Relaxed structures from a DFT study of AlBrCl3 adsorbed on Al/Sc-terminated Al3Sc(111)

They can include metastable forms and reference structures, such as a clean host or a free molecule. Learned potentials proposed many of the starting structures, and made any amorphous part.

A slab (Al49BrCl3Sc16), relaxed in rev-vdW-DF2 with the first 32 atoms held:
69
Lattice="11.5808 0 0 -5.7904 10.0292 0 0 0 25" pbc="T T F"
Sc 0 0 6
Al 2.895 0 6
Sc 5.79 0 6
Al 8.686 0 6
Al -1.448 2.507 6
Al 1.448 2.507 6
Al 4.343 2.507 6
Al 7.238 2.507 6
Sc -2.895 5.015 6
Al 0 5.015 6
Sc 2.895 5.015 6
Al 5.79 5.015 6
Al -4.343 7.522 6
Al -1.448 7.522 6
Al 1.448 7.522 6
Al 4.343 7.522 6
Al 1.448 0.836 8.364
Al 4.343 0.836 8.364
Al 7.238 0.836 8.364
Al 10.133 0.836 8.364
Sc 0 3.343 8.364
Al 2.895 3.343 8.364
Sc 5.79 3.343 8.364
Al 8.686 3.343 8.364
Al -1.448 5.85 8.364
Al 1.448 5.85 8.364
Al 4.343 5.85 8.364
Al 7.238 5.85 8.364
Sc -2.895 8.358 8.364
Al 0 8.358 8.364
Sc 2.895 8.358 8.364
Al 5.79 8.358 8.364
Sc 2.894 1.672 10.712
Sc 8.682 1.673 10.705
Al 4.328 4.161 10.75
Al 7.244 4.16 10.749
Al -2.877 6.69 10.749
Sc -0.003 6.689 10.704
Al -4.336 9.215 10.749
Al -0.002 1.699 10.816
Al 5.788 1.718 10.778
Al -1.428 4.167 10.806
Al 1.423 4.167 10.816
Al 2.871 6.692 10.752
Sc 5.788 6.686 10.765
Al -1.489 9.172 10.778
Al 1.483 9.173 10.774
Al 4.326 9.211 10.752
Al 5.79 4.869 13.025
Al -4.219 7.595 13.023
Al 4.216 7.597 13.017
Sc 5.789 0.001 13.051
Al 4.362 2.494 13.246
Al 7.226 2.478 13.249
Sc 2.93 5.039 13.198
Sc 8.654 5.033 13.184
Al -1.428 7.548 13.247
Al 1.434 7.56 13.235
Al -2.872 10.019 13.243
Al 2.855 10.021 13.235
Sc 5.787 9.987 13.203
Al -1.436 2.521 13.259
Al 1.434 2.516 13.274
Al -0.005 4.999 13.259
Cl 3.903 5.7 15.827
Cl 5.721 8.854 15.83
Br 7.653 5.634 15.944
Al 5.669 6.781 16.591
Cl 5.586 6.832 18.685

A slab (Al49BrCl3Sc16), relaxed in rev-vdW-DF2 with the first 32 atoms held:
69
Lattice="11.5808 0 0 -5.7904 10.0292 0 0 0 25" pbc="T T F"
Sc 0 0 6
Al 2.895 0 6
Sc 5.79 0 6
Al 8.686 0 6
Al -1.448 2.507 6
Al 1.448 2.507 6
Al 4.343 2.507 6
Al 7.238 2.507 6
Sc -2.895 5.015 6
Al 0 5.015 6
Sc 2.895 5.015 6
Al 5.79 5.015 6
Al -4.343 7.522 6
Al -1.448 7.522 6
Al 1.448 7.522 6
Al 4.343 7.522 6
Al 1.448 0.836 8.364
Al 4.343 0.836 8.364
Al 7.238 0.836 8.364
Al 10.133 0.836 8.364
Sc 0 3.343 8.364
Al 2.895 3.343 8.364
Sc 5.79 3.343 8.364
Al 8.686 3.343 8.364
Al -1.448 5.85 8.364
Al 1.448 5.85 8.364
Al 4.343 5.85 8.364
Al 7.238 5.85 8.364
Sc -2.895 8.358 8.364
Al 0 8.358 8.364
Sc 2.895 8.358 8.364
Al 5.79 8.358 8.364
Sc 2.896 1.686 10.707
Sc 8.675 1.669 10.713
Al -2.872 6.677 10.739
Sc 0.002 6.685 10.709
Al 2.882 6.712 10.749
Al -4.333 9.221 10.748
Al -0.007 1.69 10.812
Al 5.789 1.716 10.771
Al -1.442 4.168 10.805
Al 1.398 4.155 10.771
Al 4.359 4.167 10.754
Al 7.224 4.167 10.79
Sc 5.794 6.7 10.758
Al -1.482 9.178 10.771
Al 1.478 9.173 10.77
Al 4.316 9.194 10.786
Sc 2.86 4.994 13.049
Al -4.2 7.584 12.985
Sc 5.803 0.007 13.052
Al 2.933 0 13.199
Al -1.439 2.509 13.249
Al 7.211 2.501 13.238
Al -0.016 4.98 13.233
Al 5.701 4.956 13.165
Sc 8.655 5.048 13.236
Al 4.221 7.475 13.159
Al -1.431 7.562 13.228
Al 2.879 10.002 13.239
Sc 5.808 9.976 13.203
Al 1.421 2.503 13.254
Al 4.358 2.515 13.261
Al 1.444 7.537 13.263
Cl 8.017 5.463 15.804
Br 5.937 8.649 15.786
Cl -1.998 8.576 16.494
Al -3.777 7.451 16.796
Cl 7.192 7.091 18.77

A slab (Al49BrCl3Sc16), relaxed in rev-vdW-DF2 with the first 32 atoms held:
69
Lattice="11.5808 0 0 -5.7904 10.0292 0 0 0 25" pbc="T T F"
Sc 0 0 6
Al 2.895 0 6
Sc 5.79 0 6
Al 8.686 0 6
Al -1.448 2.507 6
Al 1.448 2.507 6
Al 4.343 2.507 6
Al 7.238 2.507 6
Sc -2.895 5.015 6
Al 0 5.015 6
Sc 2.895 5.015 6
Al 5.79 5.015 6
Al -4.343 7.522 6
Al -1.448 7.522 6
Al 1.448 7.522 6
Al 4.343 7.522 6
Al 1.448 0.836 8.364
Al 4.343 0.836 8.364
Al 7.238 0.836 8.364
Al 10.133 0.836 8.364
Sc 0 3.343 8.364
Al 2.895 3.343 8.364
Sc 5.79 3.343 8.364
Al 8.686 3.343 8.364
Al -1.448 5.85 8.364
Al 1.448 5.85 8.364
Al 4.343 5.85 8.364
Al 7.238 5.85 8.364
Sc -2.895 8.358 8.364
Al 0 8.358 8.364
Sc 2.895 8.358 8.364
Al 5.79 8.358 8.364
Sc 2.888 1.675 10.716
Sc 8.688 1.68 10.705
Al -1.438 4.163 10.747
Al -2.912 6.713 10.747
Al 2.907 6.682 10.746
Sc 5.789 6.686 10.712
Al 0.001 1.718 10.772
Al 5.787 1.691 10.81
Al 1.441 4.169 10.778
Al 4.355 4.167 10.797
Al 7.194 4.155 10.774
Sc -0.011 6.689 10.764
Al -4.308 9.177 10.77
Al -1.473 9.197 10.78
Al 1.458 9.206 10.76
Al 4.313 9.179 10.768
Al 1.572 7.556 13.026
Sc 0.018 0.011 13.052
Sc 8.675 5.01 13.058
Al -1.571 7.536 13.124
Al -1.427 2.521 13.232
Al 1.427 2.513 13.243
Al -0.018 4.946 13.183
Sc 2.891 5.041 13.223
Al 5.803 4.979 13.224
Al 4.363 7.582 13.2
Al -2.909 10.012 13.247
Sc 0.017 9.978 13.197
Al 2.945 10.023 13.187
Al 4.373 2.509 13.25
Al 7.229 2.505 13.26
Al -4.345 7.539 13.265
Cl 2.684 5.597 15.857
Br 0.611 8.833 15.91
Cl -0.818 5.435 16.065
Al 0.892 6.584 16.712
Cl 1.142 6.725 18.788

A slab (Al49BrCl3Sc16), relaxed in rev-vdW-DF2 with the first 32 atoms held:
69
Lattice="11.5808 0 0 -5.7904 10.0292 0 0 0 25" pbc="T T F"
Sc 0 0 6
Al 2.895 0 6
Sc 5.79 0 6
Al 8.686 0 6
Al -1.448 2.507 6
Al 1.448 2.507 6
Al 4.343 2.507 6
Al 7.238 2.507 6
Sc -2.895 5.015 6
Al 0 5.015 6
Sc 2.895 5.015 6
Al 5.79 5.015 6
Al -4.343 7.522 6
Al -1.448 7.522 6
Al 1.448 7.522 6
Al 4.343 7.522 6
Al 1.448 0.836 8.364
Al 4.343 0.836 8.364
Al 7.238 0.836 8.364
Al 10.133 0.836 8.364
Sc 0 3.343 8.364
Al 2.895 3.343 8.364
Sc 5.79 3.343 8.364
Al 8.686 3.343 8.364
Al -1.448 5.85 8.364
Al 1.448 5.85 8.364
Al 4.343 5.85 8.364
Al 7.238 5.85 8.364
Sc -2.895 8.358 8.364
Al 0 8.358 8.364
Sc 2.895 8.358 8.364
Al 5.79 8.358 8.364
Sc 2.883 1.679 10.746
Sc 8.678 1.67 10.711
Sc 5.792 6.69 10.717
Al -0.009 1.707 10.762
Al 5.784 1.711 10.77
Al -1.437 4.157 10.753
Al 1.446 4.175 10.764
Al 4.356 4.177 10.774
Al 7.205 4.162 10.767
Al -2.9 6.72 10.76
Sc -0.009 6.671 10.77
Al 2.897 6.707 10.78
Al -4.317 9.181 10.76
Al -1.482 9.179 10.767
Al 1.47 9.176 10.765
Al 4.309 9.175 10.765
Sc 0.006 0.003 13.047
Sc 5.796 0.009 13.062
Sc -2.884 5.022 13.057
Al -1.431 2.517 13.183
Al 4.404 2.52 13.201
Al 0.016 4.955 13.245
Sc 2.921 5.029 13.189
Al 5.834 4.984 13.191
Al -1.488 7.57 13.215
Al 1.484 7.582 13.199
Al 4.347 7.578 13.202
Al -2.9 9.996 13.232
Al 2.899 10.013 13.247
Al 1.411 2.528 13.267
Al 7.237 2.522 13.262
Al -4.321 7.545 13.254
Cl 3.067 5.153 15.812
Br -0.556 5.311 16.051
Cl 1.348 2.119 16.167
Al 1.369 4.176 16.843
Cl 1.559 4.396 18.921

A slab (Al49BrCl3Sc16), relaxed in rev-vdW-DF2 with the first 32 atoms held:
69
Lattice="11.5808 0 0 -5.7904 10.0292 0 0 0 25" pbc="T T F"
Sc 0 0 6
Al 2.895 0 6
Sc 5.79 0 6
Al 8.686 0 6
Al -1.448 2.507 6
Al 1.448 2.507 6
Al 4.343 2.507 6
Al 7.238 2.507 6
Sc -2.895 5.015 6
Al 0 5.015 6
Sc 2.895 5.015 6
Al 5.79 5.015 6
Al -4.343 7.522 6
Al -1.448 7.522 6
Al 1.448 7.522 6
Al 4.343 7.522 6
Al 1.448 0.836 8.364
Al 4.343 0.836 8.364
Al 7.238 0.836 8.364
Al 10.133 0.836 8.364
Sc 0 3.343 8.364
Al 2.895 3.343 8.364
Sc 5.79 3.343 8.364
Al 8.686 3.343 8.364
Al -1.448 5.85 8.364
Al 1.448 5.85 8.364
Al 4.343 5.85 8.364
Al 7.238 5.85 8.364
Sc -2.895 8.358 8.364
Al 0 8.358 8.364
Sc 2.895 8.358 8.364
Al 5.79 8.358 8.364
Sc 2.894 1.672 10.71
Sc 8.682 1.672 10.706
Al 4.325 4.161 10.744
Al 7.249 4.16 10.747
Al -2.874 6.686 10.747
Sc -0.002 6.689 10.705
Al -4.337 9.218 10.745
Al -0.002 1.7 10.816
Al 5.789 1.719 10.78
Al -1.429 4.168 10.811
Al 1.422 4.167 10.816
Al 2.871 6.692 10.754
Sc 5.788 6.687 10.77
Al -1.49 9.171 10.78
Al 1.485 9.172 10.775
Al 4.326 9.211 10.754
Al 5.787 4.857 13.008
Al -4.209 7.604 13.007
Al 4.213 7.598 13.024
Sc 0.003 10.028 13.051
Al 4.362 2.487 13.242
Sc 2.932 5.035 13.195
Sc 8.648 5.036 13.2
Al 1.435 7.556 13.243
Al -2.867 10.022 13.24
Al 2.859 10.022 13.243
Sc 5.791 9.987 13.2
Al -1.436 2.521 13.262
Al 1.434 2.516 13.273
Al 7.228 2.477 13.254
Al -0.005 4.999 13.261
Al -1.426 7.547 13.252
Cl 4.003 5.646 15.815
Cl 7.61 5.651 15.799
Cl 5.813 8.781 15.816
Al 5.806 6.694 16.547
Br 5.82 6.689 18.798
